Relaxed structures from a DFT study of an adlayer of cod on Al/Ir-terminated IrAl(110)

They can include metastable forms and reference structures, such as a clean host or a free molecule. Learned potentials proposed many of the starting structures, and made any amorphous part.

A slab (Al56C40H60Ir56), relaxed in rev-vdW-DF2 with the first 56 atoms held:
212
Lattice="14.7277 0 0 -4.9092 12.1497 0 0 0 27.5" pbc="T T F"
Al 3.682 0 6
Al 11.046 0 6
Ir 1.227 0.868 6
Ir 8.591 0.868 6
Al 6.137 1.736 6
Al 13.5 1.736 6
Ir 3.682 2.603 6
Ir 11.046 2.603 6
Al 1.227 3.471 6
Al 8.591 3.471 6
Ir -1.227 4.339 6
Ir 6.137 4.339 6
Al 3.682 5.207 6
Al 11.046 5.207 6
Ir 1.227 6.075 6
Ir 8.591 6.075 6
Al -1.227 6.943 6
Al 6.137 6.943 6
Ir 3.682 7.811 6
Ir 11.046 7.811 6
Al 1.227 8.678 6
Al 8.591 8.678 6
Ir -1.227 9.546 6
Ir 6.137 9.546 6
Al -3.682 10.414 6
Al 3.682 10.414 6
Ir 1.227 11.282 6
Ir 8.591 11.282 6
Al 0 0 8.126
Al 7.364 0 8.126
Ir 4.909 0.868 8.126
Ir 12.273 0.868 8.126
Al 2.455 1.736 8.126
Al 9.819 1.736 8.126
Ir 0 2.603 8.126
Ir 7.364 2.603 8.126
Al 4.909 3.471 8.126
Al 12.273 3.471 8.126
Ir 2.455 4.339 8.126
Ir 9.819 4.339 8.126
Al 0 5.207 8.126
Al 7.364 5.207 8.126
Ir -2.455 6.075 8.126
Ir 4.909 6.075 8.126
Al 2.455 6.943 8.126
Al 9.819 6.943 8.126
Ir 0 7.811 8.126
Ir 7.364 7.811 8.126
Al -2.455 8.678 8.126
Al 4.909 8.678 8.126
Ir 2.455 9.546 8.126
Ir 9.819 9.546 8.126
Al 0 10.414 8.126
Al 7.364 10.414 8.126
Ir -2.455 11.282 8.126
Ir 4.909 11.282 8.126
Ir 1.196 0.907 10.217
Ir 8.581 0.874 10.195
Ir 3.719 2.561 10.215
Ir 11.014 2.64 10.222
Ir -1.198 4.3 10.23
Ir 6.142 4.334 10.191
Al 3.678 5.205 10.228
Ir 1.213 6.09 10.19
Ir 3.663 7.842 10.198
Ir 11.051 7.805 10.192
Ir -1.212 9.509 10.2
Ir 6.164 9.511 10.229
Al -3.672 10.411 10.226
Ir 1.219 11.297 10.241
Ir 8.596 11.275 10.183
Al 6.13 12.145 10.232
Al 6.139 1.726 10.279
Al 13.494 1.73 10.294
Al 1.229 3.47 10.294
Al 8.598 3.483 10.28
Al 11.052 5.211 10.283
Ir 8.588 6.078 10.263
Al -1.22 6.942 10.264
Al 6.135 6.949 10.295
Al 1.223 8.681 10.305
Al 8.595 8.678 10.301
Al 3.683 10.422 10.288
Al -1.229 12.141 10.291
Ir 12.216 0.839 12.255
Ir 7.386 2.601 12.274
Ir 2.489 4.354 12.25
Ir -2.393 6.082 12.265
Ir 4.861 6.061 12.259
Ir 9.88 9.573 12.27
Ir -2.522 11.273 12.25
Ir 4.948 11.281 12.272
Al 2.458 1.73 12.353
Al 9.812 1.714 12.435
Al 12.286 3.443 12.379
Al 4.888 3.499 12.418
Al 0.037 5.239 12.418
Al 7.334 5.196 12.387
Al 2.467 6.899 12.418
Al 9.852 7.006 12.378
Ir 0.042 7.852 12.416
Al 4.84 8.694 12.396
Ir 2.364 9.511 12.435
Al -0.075 10.438 12.389
Al 7.395 10.423 12.425
Al 2.509 12.108 12.438
Al 9.775 12.141 12.419
Ir 4.939 0.888 12.509
Ir -0.003 2.601 12.512
Ir 9.855 4.388 12.479
Ir 7.342 7.811 12.504
Al -2.422 8.687 12.516
C 0.446 1.819 14.537
C 4.811 1.78 14.545
C 10.444 3.694 14.502
C 0.847 7.879 14.479
C 6.919 8.614 14.539
C 1.792 9.074 14.53
C 5.065 0.37 14.649
H 11.538 3.682 14.643
C 9.895 5.023 14.587
C 7.411 7.267 14.637
H 1.534 1.812 14.71
H 6.786 2.696 14.651
C -0.15 3.119 14.666
H 11.799 6.036 14.718
H 1.455 6.963 14.66
H 5.838 8.72 14.715
H 3.781 2.061 14.8
H 1.533 4.501 14.757
H 5.565 6.129 14.779
H 9.908 11.822 14.82
H 6.095 0.101 14.931
H 3.731 8.177 14.918
H 1.237 9.954 14.892
H 7.387 10.715 14.927
H 8.761 2.42 15.049
H -1.192 3.089 15.008
H 8.883 5.053 15.004
H 10.429 7.128 14.957
H 8.444 7.218 14.986
H 5.445 3.78 15.073
H -0.992 6.974 15.117
H 8.76 9.598 15.118
H -1.887 12.004 15.118
H 13.429 0.724 15.196
H 10.345 1.637 15.191
C 5.806 2.743 15.175
C 10.786 6.103 15.175
C -0.198 0.649 15.258
C 9.809 2.592 15.339
H 6.996 5.255 15.347
C 6.52 6.251 15.329
H -0.976 8.712 15.336
C 7.672 9.705 15.28
H -0.779 10.642 15.254
C 0.657 4.202 15.366
C -0.352 7.808 15.445
C 3.062 8.922 15.386
H 3.602 9.885 15.366
C -0.867 11.724 15.435
H 0.032 5.098 15.511
H 1.994 2.952 16.508
C 0.293 0.639 16.729
H 1.396 0.661 16.703
H 6.558 1.446 16.738
C 6.006 2.399 16.672
C 1.194 3.677 16.726
C 10.88 5.943 16.716
H 5.474 7.536 16.701
C 9.858 3.005 16.837
C 6.203 6.716 16.776
H 2.617 7.379 16.839
C 7.324 9.624 16.793
C -0.027 7.59 16.947
C 2.851 8.458 16.851
H 6.222 9.632 16.887
H 9.115 3.806 16.996
H 0.679 6.744 17.032
C -0.659 11.968 16.958
H 6.641 3.173 17.136
H 9.852 5.903 17.112
H 11.337 6.859 17.128
C 11.227 3.478 17.235
C 11.67 4.742 17.156
H 0.388 11.706 17.191
H 9.833 11.822 17.18
H 1.673 4.517 17.26
H 5.703 5.894 17.317
H 7.681 10.548 17.277
C 4.694 2.296 17.396
H 12.723 4.926 17.393
H -0.958 7.267 17.444
H 3.813 8.563 17.38
C 3.932 1.196 17.484
H 9.547 2.147 17.456
H 11.943 2.703 17.523
C 7.415 7.186 17.528
C 7.909 8.434 17.51
H -1.283 11.237 17.497
C -0.235 1.756 17.593
C 0.151 3.043 17.603
C 0.511 8.801 17.648
C 1.789 9.198 17.599
H 4.307 3.224 17.833
H 2.98 1.295 18.016
H 7.962 6.426 18.098
H 8.841 8.62 18.056
H 2.083 10.121 18.111
H -0.21 9.406 18.203
H 13.696 1.47 18.289
H -0.361 3.712 18.303

A slab (Al56C40H60Ir56), relaxed in rev-vdW-DF2 with the first 56 atoms held:
212
Lattice="14.7277 0 0 -4.9092 12.1497 0 0 0 27.5" pbc="T T F"
Al 3.682 0 6
Al 11.046 0 6
Ir 1.227 0.868 6
Ir 8.591 0.868 6
Al 6.137 1.736 6
Al 13.5 1.736 6
Ir 3.682 2.603 6
Ir 11.046 2.603 6
Al 1.227 3.471 6
Al 8.591 3.471 6
Ir -1.227 4.339 6
Ir 6.137 4.339 6
Al 3.682 5.207 6
Al 11.046 5.207 6
Ir 1.227 6.075 6
Ir 8.591 6.075 6
Al -1.227 6.943 6
Al 6.137 6.943 6
Ir 3.682 7.811 6
Ir 11.046 7.811 6
Al 1.227 8.678 6
Al 8.591 8.678 6
Ir -1.227 9.546 6
Ir 6.137 9.546 6
Al -3.682 10.414 6
Al 3.682 10.414 6
Ir 1.227 11.282 6
Ir 8.591 11.282 6
Al 0 0 8.126
Al 7.364 0 8.126
Ir 4.909 0.868 8.126
Ir 12.273 0.868 8.126
Al 2.455 1.736 8.126
Al 9.819 1.736 8.126
Ir 0 2.603 8.126
Ir 7.364 2.603 8.126
Al 4.909 3.471 8.126
Al 12.273 3.471 8.126
Ir 2.455 4.339 8.126
Ir 9.819 4.339 8.126
Al 0 5.207 8.126
Al 7.364 5.207 8.126
Ir -2.455 6.075 8.126
Ir 4.909 6.075 8.126
Al 2.455 6.943 8.126
Al 9.819 6.943 8.126
Ir 0 7.811 8.126
Ir 7.364 7.811 8.126
Al -2.455 8.678 8.126
Al 4.909 8.678 8.126
Ir 2.455 9.546 8.126
Ir 9.819 9.546 8.126
Al 0 10.414 8.126
Al 7.364 10.414 8.126
Ir -2.455 11.282 8.126
Ir 4.909 11.282 8.126
Ir 1.194 0.908 10.22
Ir 8.604 0.855 10.188
Ir 3.713 2.569 10.22
Ir 11.047 2.599 10.192
Al 8.591 3.468 10.222
Ir 6.136 4.339 10.183
Al 3.685 5.213 10.225
Ir 1.227 6.082 10.194
Ir 8.559 6.113 10.219
Ir 3.669 7.826 10.194
Ir 11.079 7.773 10.22
Ir -1.218 9.536 10.194
Ir 6.152 9.54 10.236
Al -3.68 10.414 10.226
Ir 1.21 11.288 10.238
Ir 8.585 11.291 10.19
Al 11.042 0.005 10.265
Al 6.14 1.734 10.298
Al 13.494 1.742 10.293
Al 1.226 3.476 10.296
Ir -1.228 4.339 10.268
Al 11.045 5.203 10.296
Al -1.222 6.938 10.296
Al 6.13 6.947 10.299
Al 1.237 8.68 10.274
Al 8.586 8.683 10.293
Al 3.677 10.413 10.294
Al -1.224 12.146 10.292
Ir -2.507 11.271 12.249
Ir 12.237 0.859 12.283
Al 2.459 1.74 12.349
Ir 7.429 2.631 12.257
Ir 9.741 4.324 12.252
Ir 2.529 4.359 12.254
Ir 4.848 6.052 12.263
Ir 0.045 7.826 12.289
Ir 9.873 9.561 12.251
Al 7.376 0.063 12.383
Al 12.211 3.448 12.397
Al 4.952 3.484 12.442
Al 0.06 5.235 12.387
Al 7.316 5.206 12.425
Al 9.821 6.937 12.353
Al 4.899 8.618 12.394
Al -2.442 8.701 12.429
Ir 2.504 9.607 12.408
Al 0.008 10.404 12.428
Al 7.361 10.435 12.417
Ir 4.862 11.238 12.381
Al 9.799 12.135 12.418
Ir 4.899 0.873 12.524
Al 9.809 1.711 12.525
Ir 0.003 2.62 12.504
Ir 12.271 6.072 12.505
Al 2.469 6.975 12.521
Ir 7.377 7.828 12.523
C 4.073 11.083 14.447
C 0.422 1.775 14.52
C 3.408 9.713 14.457
C 5.004 0.212 14.627
C 4.705 1.614 14.617
C 0.035 3.151 14.647
C 12.357 5.44 14.615
C -2.702 6.835 14.585
C 7.727 7.019 14.557
H 4.199 8.942 14.623
H 1.497 1.586 14.678
H 1.959 4.17 14.71
H 8.798 6.82 14.728
C 7.366 8.404 14.666
H 9.309 9.38 14.748
H 3.281 11.83 14.677
H 6.657 2.559 14.834
H 10.977 7.058 14.823
H -0.766 7.825 14.789
H 3.661 1.853 14.857
H 7.082 4.964 14.902
H -1.333 5.253 14.904
H 6.189 10.992 14.939
H 9.619 11.86 14.883
H 1.132 12.129 14.906
H -0.983 3.267 15.027
H 11.574 3.438 15.049
H 10.36 4.715 15.036
H 6.34 8.57 15.014
H -0.718 10.38 15.018
H -1.919 11.673 15.011
H 13.252 0.924 15.127
H 5.816 6.187 15.139
H 1.859 8.412 15.175
H 10.322 0.359 15.323
C 14.333 0.732 15.262
C 5.673 2.542 15.339
H 5.287 3.577 15.336
C 1.03 4.091 15.312
C 11.405 4.496 15.325
C 6.892 5.985 15.285
C -1.753 7.793 15.295
H -2.16 8.82 15.271
C 8.374 9.32 15.343
H 1.466 10.113 15.337
C -0.883 11.43 15.313
H 0.635 5.121 15.383
H 7.986 10.349 15.42
C 5.269 11.413 15.365
C 2.284 9.389 15.461
H 2.059 2.678 16.578
H 9.357 7.876 16.611
C 1.404 3.551 16.72
H 1.098 0.608 16.811
C 0.003 0.743 16.762
H 6.454 1.104 16.756
C 5.869 2.038 16.795
H 8.368 5.83 16.849
C 7.276 5.985 16.788
H -0.93 6.419 16.753
C -1.545 7.335 16.765
C 8.722 8.764 16.752
H 5.263 9.85 16.849
C 5.191 10.949 16.833
C 11.608 4.614 16.861
C -0.704 11.511 16.854
C 2.676 9.309 16.963
H 12.672 4.412 17.065
H 3.589 8.694 17.053
H 0.347 11.264 17.07
H 2.004 4.316 17.243
H 9.376 12.005 17.241
H 6.48 2.772 17.347
H 11.044 3.796 17.34
H 6.81 5.104 17.26
H -0.96 8.105 17.296
H 9.337 9.51 17.285
H -1.312 10.71 17.307
H 6.095 11.329 17.343
C 3.847 0.674 17.508
C 4.566 1.808 17.508
C -0.408 1.972 17.533
C 0.209 3.166 17.544
C 11.202 5.923 17.49
C -2.842 7.079 17.477
H 1.876 8.751 17.478
C 6.879 7.219 17.558
C 7.513 8.403 17.569
C 2.855 10.642 17.634
C 3.968 11.385 17.567
H 4.145 2.674 18.031
H 10.246 5.918 18.024
H 11.437 7.941 17.984
H 8.896 0.216 18.055
H 2.896 0.691 18.052
H 13.414 1.868 18.142
H -0.223 3.955 18.169
H 5.972 7.128 18.165
H 7.087 9.2 18.186
H 2.003 11.032 18.198

A slab (Al56C40H60Ir56), relaxed in rev-vdW-DF2 with the first 56 atoms held:
212
Lattice="14.7277 0 0 -4.9092 12.1497 0 0 0 27.5" pbc="T T F"
Al 3.682 0 6
Al 11.046 0 6
Ir 1.227 0.868 6
Ir 8.591 0.868 6
Al 6.137 1.736 6
Al 13.5 1.736 6
Ir 3.682 2.603 6
Ir 11.046 2.603 6
Al 1.227 3.471 6
Al 8.591 3.471 6
Ir -1.227 4.339 6
Ir 6.137 4.339 6
Al 3.682 5.207 6
Al 11.046 5.207 6
Ir 1.227 6.075 6
Ir 8.591 6.075 6
Al -1.227 6.943 6
Al 6.137 6.943 6
Ir 3.682 7.811 6
Ir 11.046 7.811 6
Al 1.227 8.678 6
Al 8.591 8.678 6
Ir -1.227 9.546 6
Ir 6.137 9.546 6
Al -3.682 10.414 6
Al 3.682 10.414 6
Ir 1.227 11.282 6
Ir 8.591 11.282 6
Al 0 0 8.126
Al 7.364 0 8.126
Ir 4.909 0.868 8.126
Ir 12.273 0.868 8.126
Al 2.455 1.736 8.126
Al 9.819 1.736 8.126
Ir 0 2.603 8.126
Ir 7.364 2.603 8.126
Al 4.909 3.471 8.126
Al 12.273 3.471 8.126
Ir 2.455 4.339 8.126
Ir 9.819 4.339 8.126
Al 0 5.207 8.126
Al 7.364 5.207 8.126
Ir -2.455 6.075 8.126
Ir 4.909 6.075 8.126
Al 2.455 6.943 8.126
Al 9.819 6.943 8.126
Ir 0 7.811 8.126
Ir 7.364 7.811 8.126
Al -2.455 8.678 8.126
Al 4.909 8.678 8.126
Ir 2.455 9.546 8.126
Ir 9.819 9.546 8.126
Al 0 10.414 8.126
Al 7.364 10.414 8.126
Ir -2.455 11.282 8.126
Ir 4.909 11.282 8.126
Ir 1.221 0.876 10.192
Ir 8.593 0.866 10.182
Ir 11.077 2.559 10.223
Al 8.605 3.476 10.225
Ir 6.137 4.336 10.186
Ir -1.26 4.38 10.236
Ir 1.258 6.036 10.223
Ir 8.567 6.115 10.221
Ir 3.696 7.792 10.187
Ir 11.07 7.771 10.224
Al 1.238 8.686 10.23
Ir 6.169 9.501 10.231
Ir -1.233 9.558 10.182
Al -3.69 10.416 10.233
Al 3.681 10.405 10.239
Ir 1.195 11.323 10.226
Ir 8.564 11.329 10.227
Al 3.679 0.007 10.299
Al 6.134 1.731 10.286
Al 13.49 1.735 10.277
Ir 3.683 2.602 10.27
Al 1.223 3.47 10.286
Al 3.674 5.19 10.28
Al 11.044 5.209 10.3
Al 6.141 6.936 10.282
Al -1.224 6.955 10.293
Al 8.595 8.684 10.295
Al 6.139 12.142 10.28
Ir 7.425 2.602 12.247
Ir 0.063 7.852 12.247
Ir 4.909 11.243 12.245
Ir -0.055 2.608 12.271
Ir 9.792 4.316 12.26
Ir 4.891 6.043 12.271
Ir 2.449 9.559 12.252
Ir 9.854 9.567 12.26
Ir -2.495 11.267 12.274
Al 2.426 1.687 12.393
Al 9.805 1.723 12.426
Al 4.946 3.487 12.399
Al 12.228 3.489 12.411
Al -0.009 5.238 12.367
Al 7.364 5.158 12.394
Al 9.81 6.947 12.385
Al 2.468 6.98 12.425
Al -2.418 8.722 12.4
Al 4.857 8.685 12.424
Al -0.006 10.409 12.419
Al 7.395 10.39 12.401
Al 2.51 12.132 12.413
Ir 4.949 0.894 12.508
Ir 2.421 4.31 12.498
Ir -2.433 6.138 12.52
Ir 7.316 7.761 12.518
Al -4.9 12.141 12.457
Ir 12.252 0.858 12.582
C 5.449 0.102 14.516
C 1.939 5.019 14.543
C 11.407 0.731 14.646
C 5.014 1.467 14.646
C 2.493 3.692 14.61
C -1.835 5.897 14.626
C 11.773 6.798 14.584
H 5.717 7.026 14.64
C 7.815 7.299 14.632
C 6.476 7.821 14.567
C 12.828 0.918 14.71
H 0.668 2.531 14.722
H 0.851 5.046 14.722
H 1.624 12.115 14.655
H 6.969 2.395 14.806
H -0.875 6.411 14.797
H -2.006 8.768 14.768
H 6.171 11.847 14.79
H 13.146 1.943 14.931
H 10.446 2.698 14.921
H 7.249 5.217 14.863
H 10.83 6.319 14.87
H 4.001 1.563 15.049
H 3.525 3.678 14.976
H 8.986 5.483 14.997
H 2.3 7.134 14.976
H 8.575 8.019 14.972
H -1.29 11.191 15.022
H 10.988 8.755 15.117
H 0.177 10.182 15.083
H 0.03 0.031 15.194
H 2.095 1.625 15.226
H 5.635 3.501 15.158
H -1.171 3.915 15.198
H 11.796 4.154 15.243
H 3.712 6.071 15.195
C -2.812 8.168 15.233
H 5.036 9.313 15.213
H 6.703 9.897 15.172
H 8.508 11.035 15.232
H 9.422 1.303 15.27
C 5.973 2.456 15.289
C 1.63 2.627 15.27
C 8.007 5.926 15.252
C 2.617 6.131 15.322
C -0.22 11.192 15.301
C 10.456 1.684 15.357
C 6.083 9.017 15.408
C 12.763 4.64 15.455
C 8.781 12.078 15.466
C 1.33 3.024 16.743
H 0.54 3.79 16.723
C -2.438 8.012 16.735
C 6.095 2.178 16.815
C 2.236 6.003 16.823
C 7.849 6.002 16.794
H -1.38 7.702 16.791
C -0.078 11.495 16.821
C 10.86 1.787 16.852
H 11.795 2.366 16.907
H 1.137 5.919 16.887
C 6.276 8.669 16.912
C 13.542 0.201 16.99
C -1.87 4.986 16.968
H 4.172 0.199 17.058
H -0.967 5.602 17.121
H 7.358 8.712 17.129
C 6.796 0.893 17.175
H 13.701 1.281 17.156
H 5.079 2.196 17.244
H 8.265 5.077 17.228
C 6.421 6.168 17.234
H 8.474 6.831 17.164
H -2.509 9.002 17.215
C 1.338 11.818 17.208
H 0.917 2.151 17.27
H 6.64 3.022 17.27
H 2.5 6.945 17.332
C 5.737 7.32 17.288
H 7.862 0.981 17.411
H 10.089 2.369 17.388
C 11.419 7.018 17.445
H -0.449 10.63 17.395
C 11.06 0.452 17.51
C 2.51 3.563 17.501
H 13.019 4.056 17.538
C 2.894 4.848 17.534
H 5.889 5.243 17.484
C 11.652 5.699 17.519
H 5.791 9.45 17.517
H 1.984 10.969 17.457
H 9.446 11.828 17.521
H 4.685 7.285 17.587
C 7.309 11.927 17.567
H 10.492 7.406 17.882
H 5.261 12.132 17.947
H 10.903 5.069 18.011
H 3.107 2.835 18.061
H 3.785 5.094 18.121
H 7.304 10.951 18.059

A slab (Al56C48H72Ir56), relaxed in rev-vdW-DF2 with the first 56 atoms held:
232
Lattice="14.7277 0 0 -4.9092 12.1497 0 0 0 27.5" pbc="T T F"
Al 3.682 0 6
Al 11.046 0 6
Ir 1.227 0.868 6
Ir 8.591 0.868 6
Al 6.137 1.736 6
Al 13.5 1.736 6
Ir 3.682 2.603 6
Ir 11.046 2.603 6
Al 1.227 3.471 6
Al 8.591 3.471 6
Ir -1.227 4.339 6
Ir 6.137 4.339 6
Al 3.682 5.207 6
Al 11.046 5.207 6
Ir 1.227 6.075 6
Ir 8.591 6.075 6
Al -1.227 6.943 6
Al 6.137 6.943 6
Ir 3.682 7.811 6
Ir 11.046 7.811 6
Al 1.227 8.678 6
Al 8.591 8.678 6
Ir -1.227 9.546 6
Ir 6.137 9.546 6
Al -3.682 10.414 6
Al 3.682 10.414 6
Ir 1.227 11.282 6
Ir 8.591 11.282 6
Al 0 0 8.126
Al 7.364 0 8.126
Ir 4.909 0.868 8.126
Ir 12.273 0.868 8.126
Al 2.455 1.736 8.126
Al 9.819 1.736 8.126
Ir 0 2.603 8.126
Ir 7.364 2.603 8.126
Al 4.909 3.471 8.126
Al 12.273 3.471 8.126
Ir 2.455 4.339 8.126
Ir 9.819 4.339 8.126
Al 0 5.207 8.126
Al 7.364 5.207 8.126
Ir -2.455 6.075 8.126
Ir 4.909 6.075 8.126
Al 2.455 6.943 8.126
Al 9.819 6.943 8.126
Ir 0 7.811 8.126
Ir 7.364 7.811 8.126
Al -2.455 8.678 8.126
Al 4.909 8.678 8.126
Ir 2.455 9.546 8.126
Ir 9.819 9.546 8.126
Al 0 10.414 8.126
Al 7.364 10.414 8.126
Ir -2.455 11.282 8.126
Ir 4.909 11.282 8.126
Ir 1.219 0.882 10.184
Ir 8.604 0.856 10.183
Ir 11.079 2.554 10.229
Al 8.604 3.469 10.222
Ir 6.134 4.328 10.183
Ir -1.264 4.383 10.239
Ir 1.259 6.043 10.231
Ir 8.566 6.11 10.219
Ir 3.655 7.839 10.23
Ir 11.074 7.77 10.218
Ir 6.17 9.496 10.232
Ir -1.225 9.554 10.179
Al -3.692 10.413 10.217
Ir 8.564 11.325 10.217
Al 3.686 0.011 10.281
Al 6.14 1.728 10.279
Al 13.491 1.736 10.267
Ir 3.681 2.607 10.274
Al 1.229 3.482 10.285
Al 3.678 5.196 10.267
Al 11.04 5.206 10.3
Al 6.136 6.93 10.278
Al -1.229 6.95 10.281
Al 1.235 8.689 10.271
Al 8.596 8.675 10.286
Al 3.69 10.408 10.269
Ir 1.23 11.282 10.259
Al 6.151 12.146 10.266
Ir 7.426 2.604 12.249
Ir 9.848 9.568 12.244
Ir -2.513 11.277 12.246
Ir 4.968 11.264 12.248
Ir -0.063 2.627 12.258
Ir 9.782 4.31 12.26
Ir 4.881 6.045 12.259
Ir 0.022 7.826 12.262
Al 7.414 0.031 12.359
Al 2.395 1.696 12.363
Al 9.817 1.738 12.449
Al 4.958 3.475 12.396
Al 12.216 3.492 12.42
Al 7.347 5.147 12.39
Al -0.025 5.228 12.365
Al 2.458 6.939 12.419
Al 9.809 6.94 12.369
Al -2.442 8.726 12.379
Al 4.921 8.667 12.387
Al -0.051 10.396 12.368
Al 7.414 10.377 12.398
Al -4.902 12.143 12.425
Ir 4.926 0.844 12.499
Ir -2.453 6.149 12.531
Ir 7.341 7.739 12.515
Ir 2.485 9.553 12.509
Ir 12.28 0.844 12.591
Ir 2.45 4.308 12.573
C 4.677 1.689 14.517
C 11.704 6.965 14.544
C 2.411 10.42 14.518
C 4.912 0.291 14.644
H 0.121 3.138 14.579
C 2.228 5.155 14.634
C 7.905 7.178 14.598
C 6.639 7.859 14.601
C 11.633 0.682 14.706
C 13.057 0.839 14.673
H 3.636 1.944 14.698
C 2.197 3.727 14.664
C -2.001 5.962 14.676
H 5.792 7.17 14.725
H -1.965 8.884 14.684
C 2.539 9.004 14.663
H 1.388 10.713 14.737
H -1.992 11.576 14.708
H 8.162 0.253 14.79
H 7.116 5.175 14.848
H 1.254 5.65 14.754
H 10.712 6.577 14.814
H 13.394 1.859 14.878
H 5.596 3.644 14.893
H 8.878 5.242 14.899
H -0.998 6.37 14.878
H 8.753 7.806 14.912
H 0.431 8.627 14.892
H 4.431 11.097 14.876
H 6.388 11.808 14.889
H 5.91 0.108 15.034
H 6.689 2.273 15.032
H 10.805 2.679 15
H 3.522 8.646 14.986
H 11.026 8.981 14.986
H -4.628 12.061 14.987
H 3.123 3.363 15.1
H 7.159 9.898 15.129
C 5.653 2.596 15.245
C 1.001 3.008 15.248
C 7.967 5.788 15.206
C -2.812 8.347 15.152
H 8.754 10.949 15.152
C 3.399 11.369 15.159
H 1.191 1.922 15.309
H 3.572 6.786 15.253
C -1.073 11.609 15.328
H 13.049 3.928 15.377
H 11.36 4.471 15.368
H 4.242 5.175 15.397
C 1.371 8.393 15.425
H 5.459 9.484 15.401
H -0.748 10.561 15.444
C 9.059 11.988 15.358
H 9.745 1.375 15.504
C 10.8 1.688 15.477
C 3.313 5.754 15.519
H 1.424 7.305 15.471
C 6.486 9.092 15.462
C 12.394 4.792 15.572
H 2.976 1.034 16.538
H 0.398 4.647 16.501
C 0.674 3.591 16.643
C 3.488 0.072 16.712
C -2.486 8.243 16.665
C 3.198 11.414 16.693
H 12.319 2.362 16.844
C 5.341 2.618 16.761
C 7.907 5.851 16.755
H -1.469 7.831 16.767
H 0.844 9.987 16.794
C 13.999 0.106 16.888
C 11.36 1.827 16.918
H 4.303 2.965 16.864
C 6.826 8.746 16.935
C 1.299 8.987 16.866
H 2.157 11.727 16.865
H -0.438 1.158 17.039
C 2.858 5.743 17.012
H 7.92 8.617 17.012
H 8.738 0.074 17.094
H -0.213 3.089 17.059
H 8.18 4.854 17.14
C 12.522 5.218 17.064
H 1.874 6.24 17.07
H 8.696 6.542 17.091
H -2.464 9.262 17.086
H 5.972 3.399 17.216
H -1.254 5.765 17.187
H -2.149 11.565 17.221
C 6.578 6.263 17.325
H 9.903 11.648 17.32
C 11.266 7.386 17.415
C 6.12 7.518 17.421
H 10.679 2.47 17.504
H 0.611 8.371 17.471
C 3.463 10.151 17.46
C 4.691 0.287 17.585
C 11.59 0.53 17.641
C 5.507 1.355 17.563
C 1.813 3.501 17.611
C 11.382 6.059 17.566
H 3.556 6.389 17.56
C 2.624 9.109 17.566
H 6.556 9.605 17.563
C 7.813 11.959 17.631
H 12.602 4.318 17.692
C 2.772 4.428 17.743
H 5.927 5.456 17.679
H 5.122 7.678 17.84
H 10.377 7.887 17.815
H 4.412 10.1 18.005
H 10.582 5.522 18.085
H 10.753 0.144 18.234
H 6.378 1.328 18.227
H 1.876 2.594 18.223
H 2.927 8.27 18.197
H 7.828 11.044 18.227
H 0.048 11.613 18.257
H 3.56 4.24 18.479
